Relaxed surfaces of NaMgPt6Ag2B2 (P6/mmm)

Miller indices refer to the conventional cell with roughly a = 5.4 Å, c = 7.6 Å. A slab's termination, or an adsorbate's site, needn't be the most stable one. Unless it was free, the lattice is the bulk crystal's, which may come from another functional.

A (0001) slab (4 Ag, 4 B, 2 Mg, 2 Na and 12 Pt atoms), relaxed in r2SCAN with the first 9 atoms held:
24
Lattice="5.458 0 0 -2.729 4.7267 0 0 0 27.6551" pbc="T T F"
Mg 0 0 11.201
B 2.729 1.576 11.201
B 0 3.151 11.201
Pt 2.729 0 12.662
Pt -1.364 2.363 12.662
Pt 1.364 2.363 12.662
Na 0 0 14.993
Ag 2.729 1.576 14.993
Ag 0 3.151 14.993
Ag 2.729 1.576 7.401
Ag 0 3.151 7.401
Na 0 0 8.018
Pt 2.729 0 9.741
Pt -1.364 2.363 9.741
Pt 1.364 2.363 9.741
Pt 2.729 0 17.299
Pt -1.364 2.363 17.299
Pt 1.364 2.363 17.299
B 2.729 1.576 18.807
B 0 3.151 18.807
Mg 0 0 19.233
Pt 2.729 0 20.245
Pt -1.364 2.363 20.245
Pt 1.364 2.363 20.245

A (0001) slab (8 Ag, 8 B, 4 Mg, 4 Na and 24 Pt atoms), relaxed in r2SCAN with the first 18 atoms held:
48
Lattice="5.458 0 0 0 9.4535 0 0 0 29.9859" pbc="T T F"
Pt 2.729 0 12.662
Pt 1.364 2.363 12.662
Pt 4.093 2.363 12.662
Pt 0 4.727 12.662
Pt 1.364 7.09 12.662
Pt 4.093 7.09 12.662
Na 0 0 14.993
Ag 2.729 1.576 14.993
Ag 0 3.151 14.993
Na 2.729 4.727 14.993
Ag 0 6.302 14.993
Ag 2.729 7.878 14.993
Pt 2.729 0 17.324
Pt 1.364 2.363 17.324
Pt 4.093 2.363 17.324
Pt 0 4.727 17.324
Pt 1.364 7.09 17.324
Pt 4.093 7.09 17.324
Ag 0 6.472 7.436
Ag 2.729 7.578 7.438
Na 0 0.13 8.153
Mg 2.729 4.731 9.374
Pt 2.729 0.035 9.721
Pt 1.364 2.385 9.703
Pt 4.094 2.385 9.703
Pt 0 4.724 9.697
Pt 1.359 7.112 9.776
Pt 4.099 7.112 9.776
B 2.729 1.623 11.149
B 0 3.153 11.158
B 0 6.25 11.208
B 2.729 7.903 11.204
Mg 0 0.019 11.632
Mg 2.729 4.746 18.354
B 2.729 1.524 18.778
B 0 3.176 18.781
B 0 6.35 18.836
B 2.729 7.88 18.828
Pt 1.37 2.386 20.21
Pt 4.088 2.386 20.21
Pt 0 4.762 20.265
Pt 1.365 7.111 20.283
Pt 4.093 7.111 20.283
Pt 2.729 9.451 20.289
Mg 0 0.004 20.612
Na 2.729 4.856 21.833
Ag 2.729 1.745 22.55
Ag 0 2.851 22.547

A (10-10) slab (6 Ag, 6 B, 3 Mg, 3 Na and 18 Pt atoms), relaxed in r2SCAN with the first 12 atoms held:
36
Lattice="5.458 0 0 0 7.5829 0 0 0 27.4247" pbc="T T F"
Na 2.729 0 12.137
Pt 0 2.331 12.137
Mg 2.729 3.791 12.137
Pt 0 5.252 12.137
Ag 0 0 13.712
B 0 3.791 13.712
Pt 1.364 2.331 14.5
Pt 4.093 2.331 14.5
Pt 1.364 5.252 14.5
Pt 4.093 5.252 14.5
Ag 2.729 0 15.288
B 2.729 3.791 15.288
Pt 2.729 2.423 7.412
Pt 2.729 5.16 7.412
Na 0 0 7.589
Mg 0 3.791 7.766
Ag 2.729 0 8.854
B 2.729 3.791 8.942
Pt 1.369 2.305 9.792
Pt 4.089 2.305 9.792
Pt 1.369 5.278 9.792
Pt 4.089 5.278 9.792
Ag 0 0 10.603
B 0 3.791 10.555
Pt 2.729 2.322 16.843
Pt 2.729 5.261 16.843
Na 0 0 16.861
Mg 0 3.791 16.851
B 2.729 3.791 18.488
Ag 2.729 0 18.567
Pt 1.333 2.33 19.146
Pt 4.125 2.33 19.146
Pt 1.333 5.253 19.146
Pt 4.125 5.253 19.146
B 0 3.791 19.696
Ag 0 0 19.848

A (10-11) slab (12 Ag, 12 B, 6 Mg, 6 Na and 36 Pt atoms), relaxed in r2SCAN:
72
Lattice="9.3429 0 0 -3.1885 10.4399 0 0 0 26.8538" pbc="T T F"
Na 0.593 0.179 7.797
B 3.097 3.759 8.159
B 1.49 9.05 8.159
Pt 5.671 0.369 8.358
Pt 4.894 2.843 8.352
Pt 4.007 5.574 8.352
Pt 3.265 8.057 8.36
Pt 1.24 3.201 8.626
Pt -0.369 8.48 8.623
Ag 7.662 2.374 8.724
Ag 6.046 7.522 8.736
Mg 1.635 6.203 9.677
Mg 3.405 1.039 9.792
Ag 6.246 4.765 9.839
Ag 4.585 9.95 9.95
Pt 1.876 9.128 10.349
Pt 3.486 3.919 10.353
Pt 0.272 1.515 10.601
Pt -0.495 4.118 10.614
Pt -1.307 6.746 10.607
Pt -2.122 9.33 10.598
B 1.48 3.293 10.721
B -0.136 8.53 10.721
Na 6.422 1.985 11.522
Na 4.705 7.112 11.457
B 1.443 0.442 12.071
B -0.15 5.659 12.091
Pt 1.809 4.824 12.249
Pt 2.592 2.231 12.254
Pt 0.996 7.448 12.251
Pt 0.201 10.036 12.254
Pt 7.229 5.067 12.587
Pt 5.65 10.282 12.599
Ag 4.51 4.222 12.877
Ag 2.917 9.456 12.866
Mg -1.743 8.008 13.376
Mg -0.073 2.85 13.478
Ag 4.609 1.403 13.988
Ag 3.016 6.637 13.977
Pt 1.876 0.577 14.255
Pt 0.297 5.792 14.267
Pt 7.325 0.823 14.599
Pt 6.53 3.411 14.603
Pt 5.718 6.035 14.605
Pt 4.935 8.628 14.6
B 7.676 5.2 14.762
B 6.083 10.417 14.782
Na 1.104 8.874 15.331
Na 2.821 3.747 15.397
B 7.662 2.329 16.132
B 6.047 7.566 16.133
Pt -0.51 4.113 16.247
Pt -1.322 6.74 16.24
Pt 0.305 1.529 16.256
Pt -2.088 9.343 16.253
Pt 5.65 1.731 16.505
Pt 4.041 6.94 16.501
Ag 2.941 0.909 16.904
Ag 1.28 6.094 17.015
Mg 4.121 9.82 17.062
Mg 5.891 4.656 17.176
Ag 1.48 3.336 18.118
Ag -0.136 8.485 18.13
Pt 7.895 2.379 18.23
Pt 6.287 7.658 18.228
Pt 5.043 0.05 18.496
Pt 4.261 2.802 18.494
Pt 3.52 5.285 18.502
Pt 2.632 8.016 18.502
B 6.037 1.809 18.695
B 4.429 7.1 18.694
Na 0.779 0.24 19.057
